Relaxed structures: I4/mcm Mo5Ge3(110) on P3121 AlAsO4(01-12)

2 cells of Mo5Ge3(110) on 1 of AlAsO4(01-12), with [001] along [2-1-10]; the film is strained by +1.6% and +0.1% in the plane and −0.4% along its normal. The learned potential PET-MAD placed the film on the substrate, for up to three pairs of terminations. DFT then relaxed up to 6 Å on each side of the interface, with the rest of the substrate held and the rest of the film rigid, and the same atoms of each slab alone.

The interface (18 Al, 18 As, 24 Ge, 40 Mo and 72 O atoms), relaxed in r2SCAN+rVV10:
172
Lattice="4.9585 0 0 0 14.1191 0 0 0 48" pbc="T T F"
O 3.459 9.316 7.221
O 2.095 3.025 7.687
O 4.76 0.698 8.126
O 4.281 5.431 8.115
O 1.508 7.55 8.139
As 3.171 4.163 8.522
As 2.613 8.801 8.494
Al 0.727 2.214 8.605
O 2.534 13.107 8.671
Al 0.78 6.212 8.978
O 0.008 12.183 8.983
As 4.095 13.603 9.079
O 4.285 3.105 9.223
O 1.782 10.094 9.312
O 1.953 4.907 9.385
Al 1.63 11.778 9.404
O 3.569 8.296 9.844
O 1.459 1.613 10.074
O 0.967 6.855 10.629
O 3.972 13.967 10.734
O 1.796 12.07 11.373
O 4.242 5.036 11.542
Al 3.614 8.933 11.456
As 1.125 1.987 11.672
O 4.547 10.475 11.781
O 1.927 3.401 12.05
As 0.222 6.349 12.018
Al 2.819 13.523 11.97
O 4.486 2.2 12.111
O 2.071 9.417 12.17
Al 3.6 3.691 12.408
As 1.114 10.758 12.398
O 1.722 0.654 12.49
O 4.238 7.649 12.474
O 1.236 5.972 13.312
O 3.72 13.052 13.385
O 1.241 11.162 14.03
O 3.716 4.123 14.104
O 1.759 2.447 14.941
O 4.201 9.442 14.926
Al 1.12 6.404 15.008
As 3.593 13.457 15.017
O 4.437 0.767 15.313
O 2.001 7.886 15.335
As 2.731 3.742 15.412
Al 0.239 10.801 15.412
O 4.437 6.716 15.512
O 2.001 13.716 15.49
Al 1.12 1.079 15.816
As 3.593 8.146 15.807
O 1.759 5.036 15.883
O 4.201 12.161 15.898
O 3.716 3.36 16.72
O 1.241 10.44 16.794
O 3.72 8.55 17.439
O 1.236 1.511 17.512
O 1.722 6.83 18.334
O 4.238 13.954 18.35
Al 3.6 3.792 18.416
As 1.114 10.845 18.426
O 4.48 5.274 18.743
O 1.958 12.274 18.721
As 0.252 1.13 18.82
Al 2.718 8.189 18.82
O 1.958 4.104 18.92
O 4.48 11.104 18.898
As 1.114 5.533 19.215
Al 3.6 12.586 19.224
O 4.238 2.424 19.291
O 1.722 9.549 19.307
O 1.236 0.748 20.128
O 3.72 7.828 20.202
O 1.241 5.938 20.847
O 3.716 13.018 20.921
O 1.671 11.321 21.735
Al 1.124 1.175 21.841
O 4.118 4.202 21.846
As 3.624 8.235 21.831
O 4.484 9.635 22.148
O 2.01 2.627 22.242
Al 0.214 5.534 22.191
As 2.686 12.584 22.176
O 4.44 1.515 22.302
O 2.057 8.513 22.35
As 3.585 2.884 22.74
O 4.253 6.944 22.695
Al 1.139 9.967 22.721
O 1.783 13.904 22.667
O 1.301 5.066 23.496
O 3.551 12.034 23.503
O 3.752 3.252 24.385
O 1.195 10.362 24.464
O 4.446 0.148 24.804
As 1.143 5.691 25.027
O 1.59 1.802 25.137
O 1.957 7.16 25.095
Al 3.462 12.853 25.05
O 4.48 5.97 25.341
O 4.035 8.933 25.324
O 1.853 13.259 25.586
Al 2.73 2.929 25.794
As 0.184 10.113 25.782
As 0.765 0.5 25.89
Al 3.514 7.366 25.91
O 1.829 4.521 26.102
O 4.287 11.585 26.134
O 0.936 9.656 27.244
O 3.415 2.507 27.406
Ge 2.048 13.378 28.148
Mo 4.607 0.737 28.156
Mo 1.897 5.243 28.215
Ge 4.396 6.375 28.15
Mo 1.903 7.63 28.262
Mo 4.488 12.411 28.253
Mo 4.356 3.938 29.085
Mo 2.135 1.704 29.161
Mo 4.481 8.81 29.246
Mo 1.96 11.03 29.214
Ge 1.937 3.994 30.43
Ge 4.442 11.092 30.423
Ge 4.549 1.736 30.504
Mo 0.727 6.374 30.535
Mo 3.207 6.39 30.532
Ge 1.989 8.78 30.499
Mo 0.769 13.472 30.534
Mo 3.235 13.473 30.542
Mo 2.011 1.807 31.799
Mo 4.446 3.985 31.771
Mo 4.453 8.863 31.781
Mo 1.983 11.043 31.77
Ge 4.446 6.417 32.84
Mo 4.459 12.108 32.844
Ge 1.986 13.492 32.847
Mo 4.461 0.753 32.905
Mo 1.964 5.036 32.877
Mo 1.964 7.792 32.891
Ge 0.739 2.899 33.943
Ge 3.219 2.899 33.944
Ge 0.739 9.958 33.944
Ge 3.218 9.959 33.943
Mo 1.979 0.734 35.001
Mo 4.457 5.065 35.003
Mo 4.458 7.794 35.001
Mo 1.977 12.124 35.003
Ge 1.978 6.429 35.068
Ge 4.458 13.489 35.068
Mo 4.458 1.8 36.038
Mo 1.976 3.998 36.036
Mo 1.979 8.86 36.038
Mo 4.456 11.057 36.036
Ge 1.98 1.774 37.38
Ge 4.454 4.027 37.381
Mo 0.747 6.428 37.403
Mo 3.206 6.43 37.402
Ge 4.46 8.834 37.38
Ge 1.974 11.087 37.381
Mo 0.727 13.49 37.402
Mo 3.226 13.488 37.403
Mo 4.461 1.756 38.728
Mo 1.976 4.044 38.733
Mo 1.982 8.815 38.728
Mo 4.455 11.104 38.733
Mo 1.978 0.766 39.71
Mo 4.459 5.035 39.712
Mo 4.458 7.825 39.71
Mo 1.98 12.094 39.712
Ge 1.984 6.428 39.862
Ge 4.463 13.488 39.862
Ge 0.734 2.902 40.802
Ge 3.213 2.898 40.8
Ge 0.734 9.958 40.8
Ge 3.213 9.962 40.802

The strained slab of I4/mcm Mo5Ge3(110) alone (24 Ge and 40 Mo atoms), relaxed in r2SCAN+rVV10:
64
Lattice="4.9585 0 0 0 14.1191 0 0 0 25.92" pbc="T T F"
Ge 4.369 6.272 6.433
Ge 1.89 13.332 6.433
Mo 4.37 0.41 6.829
Mo 1.889 5.075 6.829
Mo 1.891 7.469 6.829
Mo 4.369 12.134 6.829
Mo 1.891 1.572 7.8
Mo 4.368 3.913 7.8
Mo 4.37 8.631 7.8
Mo 1.888 10.973 7.8
Ge 4.37 1.625 9.021
Ge 1.888 3.86 9.021
Mo 0.642 6.273 9.03
Mo 3.136 6.271 9.03
Ge 1.891 8.684 9.021
Ge 4.367 10.92 9.021
Mo 0.656 13.331 9.03
Mo 3.122 13.332 9.03
Mo 1.89 1.645 10.357
Mo 4.368 3.84 10.358
Mo 4.37 8.705 10.357
Mo 1.888 10.9 10.358
Mo 4.369 0.591 11.409
Mo 1.889 4.894 11.409
Ge 4.369 6.272 11.37
Mo 1.889 7.65 11.41
Mo 4.369 11.954 11.409
Ge 1.889 13.332 11.37
Ge 0.65 2.743 12.488
Ge 3.13 2.742 12.49
Ge 0.65 9.802 12.49
Ge 3.129 9.802 12.488
Mo 1.89 0.577 13.547
Mo 4.368 4.908 13.549
Mo 4.369 7.637 13.547
Mo 1.888 11.968 13.549
Ge 1.889 6.272 13.614
Ge 4.369 13.332 13.614
Mo 4.369 1.643 14.584
Mo 1.887 3.841 14.582
Mo 1.89 8.703 14.584
Mo 4.367 10.901 14.582
Ge 1.891 1.617 15.926
Ge 4.365 3.87 15.927
Mo 0.658 6.271 15.949
Mo 3.117 6.274 15.947
Ge 4.37 8.677 15.926
Ge 1.885 10.93 15.927
Mo 0.638 13.333 15.947
Mo 3.137 13.331 15.949
Mo 4.372 1.599 17.274
Mo 1.887 3.888 17.279
Mo 1.893 8.658 17.274
Mo 4.366 10.947 17.279
Mo 1.889 0.609 18.256
Mo 4.37 4.878 18.258
Mo 4.369 7.669 18.256
Mo 1.891 11.938 18.258
Ge 1.895 6.271 18.408
Ge 4.374 13.331 18.408
Ge 0.645 2.746 19.348
Ge 3.124 2.741 19.346
Ge 0.645 9.801 19.346
Ge 3.124 9.805 19.348

The interface (18 Al, 18 As, 24 Ge, 40 Mo and 72 O atoms), relaxed in r2SCAN+rVV10:
172
Lattice="4.9585 0 0 0 14.1191 0 0 0 48" pbc="T T F"
O 3.459 9.316 6.799
O 2.095 3.025 7.265
O 4.76 0.698 7.705
O 4.281 5.431 7.694
O 1.508 7.55 7.717
As 3.171 4.163 8.1
As 2.613 8.801 8.073
Al 0.727 2.214 8.183
O 2.534 13.107 8.249
Al 0.78 6.212 8.557
O 0.008 12.183 8.562
As 4.095 13.603 8.657
O 4.285 3.105 8.802
O 1.782 10.094 8.891
O 1.953 4.907 8.964
Al 1.63 11.778 8.983
O 3.569 8.296 9.423
O 1.459 1.613 9.652
O 0.967 6.855 10.207
O 3.972 13.967 10.312
Al 3.614 8.933 11.035
O 1.796 12.07 10.952
O 4.242 5.036 11.121
As 1.125 1.987 11.251
O 4.547 10.475 11.359
Al 2.819 13.523 11.549
O 1.927 3.401 11.628
As 0.222 6.349 11.597
O 4.486 2.2 11.69
O 2.071 9.417 11.749
Al 3.6 3.691 11.986
As 1.114 10.758 11.977
O 1.722 0.654 12.068
O 4.238 7.649 12.053
O 1.236 5.972 12.89
O 3.72 13.052 12.964
O 1.241 11.162 13.609
O 3.716 4.123 13.683
O 1.759 2.447 14.52
O 4.201 9.442 14.504
Al 1.12 6.404 14.587
As 3.593 13.457 14.596
O 4.437 0.767 14.891
O 2.001 7.886 14.913
As 2.731 3.742 14.991
Al 0.239 10.801 14.991
O 4.437 6.716 15.09
O 2.001 13.716 15.068
Al 1.12 1.079 15.395
As 3.593 8.146 15.386
O 1.759 5.036 15.461
O 4.201 12.161 15.477
O 3.716 3.36 16.299
O 1.241 10.44 16.372
O 3.72 8.55 17.017
O 1.236 1.511 17.091
O 1.722 6.83 17.913
O 4.238 13.954 17.928
Al 3.6 3.792 17.995
As 1.114 10.845 18.004
O 4.48 5.274 18.322
O 1.958 12.274 18.299
As 0.252 1.13 18.399
Al 2.718 8.189 18.399
O 1.958 4.104 18.498
O 4.48 11.104 18.477
As 1.114 5.533 18.794
Al 3.6 12.586 18.803
O 4.238 2.424 18.87
O 1.722 9.549 18.885
O 1.236 0.748 19.707
O 3.72 7.828 19.781
O 1.241 5.938 20.426
O 3.716 13.018 20.499
O 4.145 4.222 21.284
O 1.726 11.355 21.313
Al 1.117 1.185 21.406
As 3.602 8.247 21.405
O 4.457 9.653 21.723
O 1.998 2.657 21.768
Al 0.193 5.569 21.767
As 2.709 12.633 21.784
O 4.431 1.516 21.88
O 2.022 8.519 21.882
As 3.59 2.93 22.198
Al 1.133 9.992 22.237
O 4.205 6.954 22.291
O 1.768 13.933 22.27
O 1.184 5.142 23.136
O 3.644 12.196 23.098
O 3.778 3.374 23.809
O 1.284 10.457 23.93
As 1.206 5.671 24.718
Al 3.637 12.785 24.747
O 4.645 0.095 24.764
O 1.84 1.693 24.842
O 2.082 7.103 24.779
O 4.323 8.86 24.897
Al 2.864 3.044 25.264
As 0.362 10.157 25.298
O 4.64 5.973 25.362
Al 3.632 7.403 25.529
O 2.094 13.136 25.496
As 1.092 0.407 25.655
O 1.894 4.472 25.659
O 4.356 11.479 25.691
O 1.376 9.801 26.587
O 3.838 2.813 26.693
Ge 3.045 7.774 27.894
Ge 0.628 0.733 28.002
Mo 4.082 2.869 28.535
Ge 1.636 4.4 28.614
Mo 1.569 9.895 28.64
Ge 4.144 11.38 28.612
Mo 4.198 5.647 28.911
Mo 1.73 12.616 28.916
Mo 1.578 6.769 29.743
Mo 4.305 8.986 29.734
Mo 4.048 13.765 29.731
Mo 1.841 2.049 29.762
Ge 4.235 1.976 31.051
Mo 0.488 4.351 31.086
Mo 2.963 4.369 31.067
Ge 4.151 6.765 31.136
Ge 1.748 9.037 31.084
Mo 0.475 11.409 31.073
Mo 2.963 11.392 31.08
Ge 1.672 13.834 31.106
Mo 1.746 1.914 32.437
Mo 1.698 6.777 32.418
Mo 4.211 8.981 32.441
Mo 4.161 13.836 32.406
Ge 1.711 4.331 33.41
Ge 4.19 11.391 33.41
Mo 4.188 2.966 33.477
Mo 4.192 5.697 33.477
Mo 1.709 10.025 33.477
Mo 1.713 12.757 33.477
Ge 0.471 0.801 34.536
Ge 2.951 0.802 34.537
Ge 0.472 7.861 34.537
Ge 2.95 7.861 34.536
Mo 1.711 2.967 35.594
Mo 1.71 5.695 35.596
Mo 4.191 10.026 35.594
Mo 4.189 12.755 35.596
Ge 4.19 4.331 35.661
Ge 1.711 11.391 35.661
Mo 4.201 1.9 36.644
Mo 4.177 6.762 36.64
Mo 1.722 8.96 36.644
Mo 1.698 13.822 36.64
Ge 1.756 1.923 37.953
Mo 0.456 4.346 38.009
Mo 2.961 4.319 38.008
Ge 1.661 6.737 37.955
Ge 4.236 8.982 37.953
Mo 0.481 11.379 38.008
Mo 2.935 11.405 38.009
Ge 4.14 13.796 37.955
Mo 4.319 1.931 39.327
Mo 4.059 6.731 39.337
Mo 1.839 8.991 39.327
Mo 1.58 13.79 39.337
Mo 1.74 2.944 40.241
Mo 1.695 5.713 40.243
Mo 4.219 10.003 40.241
Mo 4.175 12.773 40.243
Ge 4.197 4.331 40.489
Ge 1.718 11.391 40.489
Ge 2.953 0.8 41.21
Ge 0.473 7.859 41.21

The strained slab of I4/mcm Mo5Ge3(110) alone (24 Ge and 40 Mo atoms), relaxed in r2SCAN+rVV10:
64
Lattice="4.9585 0 0 0 14.1191 0 0 0 26.88" pbc="T T F"
Ge 0.43 0.839 6.769
Ge 2.91 7.899 6.767
Ge 1.672 4.369 7.464
Ge 4.151 11.428 7.464
Mo 4.179 2.998 7.751
Mo 4.121 5.742 7.751
Mo 1.7 10.056 7.75
Mo 1.641 12.8 7.751
Mo 1.806 1.938 8.667
Mo 1.536 6.799 8.668
Mo 4.285 8.998 8.668
Mo 4.015 13.859 8.668
Ge 4.187 1.979 10.023
Mo 0.448 4.346 9.963
Mo 2.896 4.39 9.965
Ge 4.113 6.758 10.024
Ge 1.708 9.039 10.023
Mo 2.926 11.406 9.964
Mo 0.416 11.45 9.964
Ge 1.634 13.817 10.024
Mo 1.695 1.943 11.314
Mo 1.646 6.795 11.315
Mo 4.174 9.002 11.315
Mo 4.126 13.854 11.315
Ge 1.671 4.369 12.315
Ge 4.15 11.428 12.315
Mo 4.148 3.003 12.382
Mo 4.152 5.735 12.382
Mo 1.669 10.063 12.382
Mo 1.673 12.794 12.382
Ge 0.431 0.839 13.44
Ge 2.911 0.839 13.442
Ge 0.432 7.899 13.442
Ge 2.91 7.898 13.44
Mo 1.671 3.004 14.499
Mo 1.67 5.733 14.501
Mo 4.151 10.064 14.499
Mo 4.149 12.792 14.501
Ge 4.15 4.369 14.566
Ge 1.671 11.428 14.566
Mo 4.161 1.938 15.548
Mo 4.137 6.8 15.544
Mo 1.682 8.997 15.548
Mo 1.658 13.859 15.544
Ge 1.716 1.96 16.858
Mo 0.416 4.383 16.913
Mo 2.921 4.357 16.913
Ge 1.621 6.774 16.859
Ge 4.196 9.02 16.858
Mo 0.441 11.416 16.913
Mo 2.895 11.443 16.913
Ge 4.1 13.834 16.859
Mo 4.279 1.969 18.232
Mo 4.019 6.768 18.242
Mo 1.8 9.028 18.232
Mo 1.54 13.828 18.242
Mo 1.7 2.981 19.146
Mo 1.655 5.75 19.147
Mo 4.179 10.041 19.146
Mo 4.135 12.81 19.147
Ge 4.157 4.369 19.393
Ge 1.678 11.428 19.393
Ge 2.913 0.837 20.115
Ge 0.433 7.897 20.115

The interface (18 Al, 18 As, 24 Ge, 40 Mo and 72 O atoms), relaxed in r2SCAN+rVV10:
172
Lattice="4.9585 0 0 0 14.1191 0 0 0 48" pbc="T T F"
O 3.459 9.316 7.072
O 2.095 3.025 7.538
O 4.76 0.698 7.977
O 4.281 5.431 7.966
O 1.508 7.55 7.989
As 2.613 8.801 8.345
As 3.171 4.163 8.373
Al 0.727 2.214 8.456
O 2.534 13.107 8.521
Al 0.78 6.212 8.829
O 0.008 12.183 8.834
As 4.095 13.603 8.929
O 4.285 3.105 9.074
O 1.953 4.907 9.236
O 1.782 10.094 9.163
Al 1.63 11.778 9.255
O 3.569 8.296 9.695
O 1.459 1.613 9.925
O 0.967 6.855 10.48
O 3.972 13.967 10.585
O 1.796 12.07 11.224
Al 3.614 8.933 11.307
O 4.242 5.036 11.393
As 1.125 1.987 11.523
O 4.547 10.475 11.631
Al 2.819 13.523 11.821
O 1.927 3.401 11.9
As 0.222 6.349 11.869
O 4.486 2.2 11.962
O 2.071 9.417 12.021
As 1.114 10.758 12.249
O 1.722 0.654 12.341
Al 3.6 3.691 12.259
O 4.238 7.649 12.325
O 1.236 5.972 13.163
O 3.72 13.052 13.236
O 1.241 11.162 13.881
O 3.716 4.123 13.955
O 1.759 2.447 14.792
O 4.201 9.442 14.777
Al 1.12 6.404 14.859
As 3.593 13.457 14.868
O 4.437 0.767 15.163
O 2.001 7.886 15.185
As 2.731 3.742 15.263
Al 0.239 10.801 15.263
O 2.001 13.716 15.34
O 4.437 6.716 15.362
Al 1.12 1.079 15.667
O 1.759 5.036 15.734
As 3.593 8.146 15.658
O 4.201 12.161 15.749
O 3.716 3.36 16.571
O 1.241 10.44 16.645
O 3.72 8.55 17.29
O 1.236 1.511 17.363
O 1.722 6.83 18.185
O 4.238 13.954 18.201
Al 3.6 3.792 18.267
As 1.114 10.845 18.276
O 4.48 5.274 18.594
O 1.958 12.274 18.572
As 0.252 1.13 18.671
Al 2.718 8.189 18.671
O 4.48 11.104 18.749
O 1.958 4.104 18.771
O 4.238 2.424 19.142
As 1.114 5.533 19.066
Al 3.6 12.586 19.075
O 1.722 9.549 19.157
O 1.236 0.748 19.979
O 3.72 7.828 20.053
O 1.241 5.938 20.698
O 3.716 13.018 20.772
Al 1.157 1.154 21.698
As 3.64 8.21 21.692
O 1.778 11.281 21.716
O 4.189 4.151 21.756
Al 0.256 5.521 22.072
O 4.506 9.595 22.084
As 2.762 12.59 22.076
O 4.483 1.463 22.234
O 2.051 2.579 22.2
O 2.068 8.475 22.199
O 1.806 13.886 22.529
O 4.257 6.912 22.553
Al 1.175 9.922 22.645
As 3.639 2.848 22.663
O 1.416 5.155 23.33
O 3.819 12.181 23.308
O 3.833 3.209 24.297
O 1.327 10.248 24.387
As 1.353 5.72 24.894
Al 3.736 12.855 24.912
O 4.638 0.233 25.028
O 2.187 7.185 24.998
O 4.708 6.005 25.297
O 2.062 13.134 25.273
O 1.818 1.788 25.593
O 4.347 8.937 25.749
Al 2.956 3.099 25.835
Al 3.716 7.334 25.848
As 0.438 10.249 25.812
As 1.123 0.283 25.94
O 1.987 4.589 25.95
O 4.45 11.626 25.968
O 1.448 10.196 27.202
O 3.846 3.106 27.382
Ge 2.805 6.78 28.137
Ge 2.869 13.717 28.22
Ge 0.367 13.775 28.216
Ge 0.304 6.71 28.27
Mo 3.995 1.903 29.097
Mo 3.99 4.456 29.104
Mo 1.501 8.982 29.108
Ge 3.982 10.263 29.142
Mo 1.545 11.555 29.107
Ge 1.478 3.199 29.153
Mo 1.56 0.834 30.177
Mo 1.598 5.556 30.206
Mo 3.987 7.882 30.239
Mo 4.017 12.635 30.285
Ge 4.024 0.811 31.533
Mo 0.283 3.184 31.526
Mo 2.79 3.179 31.519
Ge 4.052 5.566 31.516
Ge 1.528 7.866 31.519
Mo 0.308 10.24 31.522
Mo 2.768 10.249 31.523
Ge 1.545 12.639 31.52
Mo 1.543 0.745 32.891
Mo 1.557 5.628 32.864
Mo 4.013 7.797 32.891
Mo 4.021 12.683 32.884
Mo 4.019 1.818 33.921
Ge 1.538 3.184 33.854
Mo 4.015 4.549 33.921
Mo 1.54 8.877 33.921
Ge 4.017 10.243 33.854
Mo 1.536 11.609 33.921
Ge 0.298 6.713 34.979
Ge 2.778 6.713 34.981
Ge 0.299 13.773 34.981
Ge 2.777 13.773 34.979
Mo 1.537 1.825 36.052
Ge 4.016 3.184 36.084
Mo 1.539 4.542 36.051
Mo 4.016 8.885 36.052
Ge 1.537 10.244 36.084
Mo 4.018 11.601 36.051
Mo 4.013 0.771 37.097
Mo 4.019 5.596 37.098
Mo 1.534 7.831 37.097
Mo 1.54 12.656 37.098
Ge 1.53 0.755 38.429
Mo 0.288 3.185 38.435
Mo 2.782 3.183 38.435
Ge 1.54 5.615 38.429
Ge 4.01 7.815 38.429
Mo 0.303 10.242 38.435
Mo 2.767 10.245 38.435
Ge 4.019 12.674 38.429
Mo 4.015 0.861 39.706
Mo 4.023 5.509 39.702
Mo 1.536 7.92 39.706
Mo 1.544 12.569 39.702
Mo 1.54 1.988 40.61
Mo 1.544 4.38 40.609
Mo 4.019 9.048 40.61
Mo 4.024 11.439 40.609
Ge 4.025 3.183 40.894
Ge 1.545 10.242 40.894

The strained slab of I4/mcm Mo5Ge3(110) alone (24 Ge and 40 Mo atoms), relaxed in r2SCAN+rVV10:
64
Lattice="4.9585 0 0 0 14.1191 0 0 0 25.92" pbc="T T F"
Ge 0.341 0.362 6.619
Ge 2.821 0.361 6.617
Ge 0.341 7.421 6.617
Ge 2.821 7.421 6.619
Ge 1.582 3.891 7.459
Ge 4.062 10.95 7.459
Mo 4.061 2.555 7.678
Mo 4.062 5.227 7.677
Mo 1.582 9.615 7.678
Mo 1.583 12.286 7.677
Mo 1.582 1.509 8.691
Mo 1.582 6.272 8.691
Mo 4.061 8.569 8.691
Mo 4.061 13.332 8.691
Ge 4.061 1.511 9.993
Mo 0.356 3.891 9.959
Mo 2.808 3.891 9.959
Ge 4.061 6.271 9.993
Ge 1.581 8.571 9.993
Mo 0.329 10.951 9.959
Mo 2.836 10.95 9.959
Ge 1.582 13.33 9.993
Mo 1.582 1.448 11.322
Mo 1.582 6.334 11.322
Mo 4.061 8.507 11.322
Mo 4.061 13.394 11.322
Ge 1.582 3.891 12.307
Ge 4.061 10.95 12.307
Mo 4.063 2.525 12.374
Mo 4.059 5.256 12.373
Mo 1.584 9.584 12.374
Mo 1.58 12.316 12.373
Ge 0.343 0.361 13.434
Ge 2.821 0.361 13.432
Ge 0.342 7.42 13.432
Ge 2.822 7.42 13.434
Mo 1.581 2.532 14.505
Ge 4.06 3.891 14.537
Mo 1.583 5.249 14.504
Mo 4.061 9.592 14.505
Ge 1.581 10.951 14.537
Mo 4.062 12.308 14.504
Mo 4.057 1.478 15.55
Mo 4.063 6.303 15.551
Mo 1.578 8.537 15.55
Mo 1.584 13.363 15.551
Ge 1.574 1.462 16.882
Mo 0.332 3.892 16.888
Mo 2.826 3.89 16.888
Ge 1.584 6.322 16.882
Ge 4.054 8.521 16.882
Mo 0.347 10.949 16.888
Mo 2.811 10.951 16.888
Ge 4.063 13.381 16.882
Mo 4.059 1.568 18.159
Mo 4.067 6.216 18.154
Mo 1.58 8.627 18.159
Mo 1.588 13.276 18.154
Mo 1.584 2.695 19.063
Mo 1.588 5.087 19.062
Mo 4.063 9.755 19.063
Mo 4.068 12.146 19.062
Ge 4.069 3.89 19.347
Ge 1.589 10.95 19.347
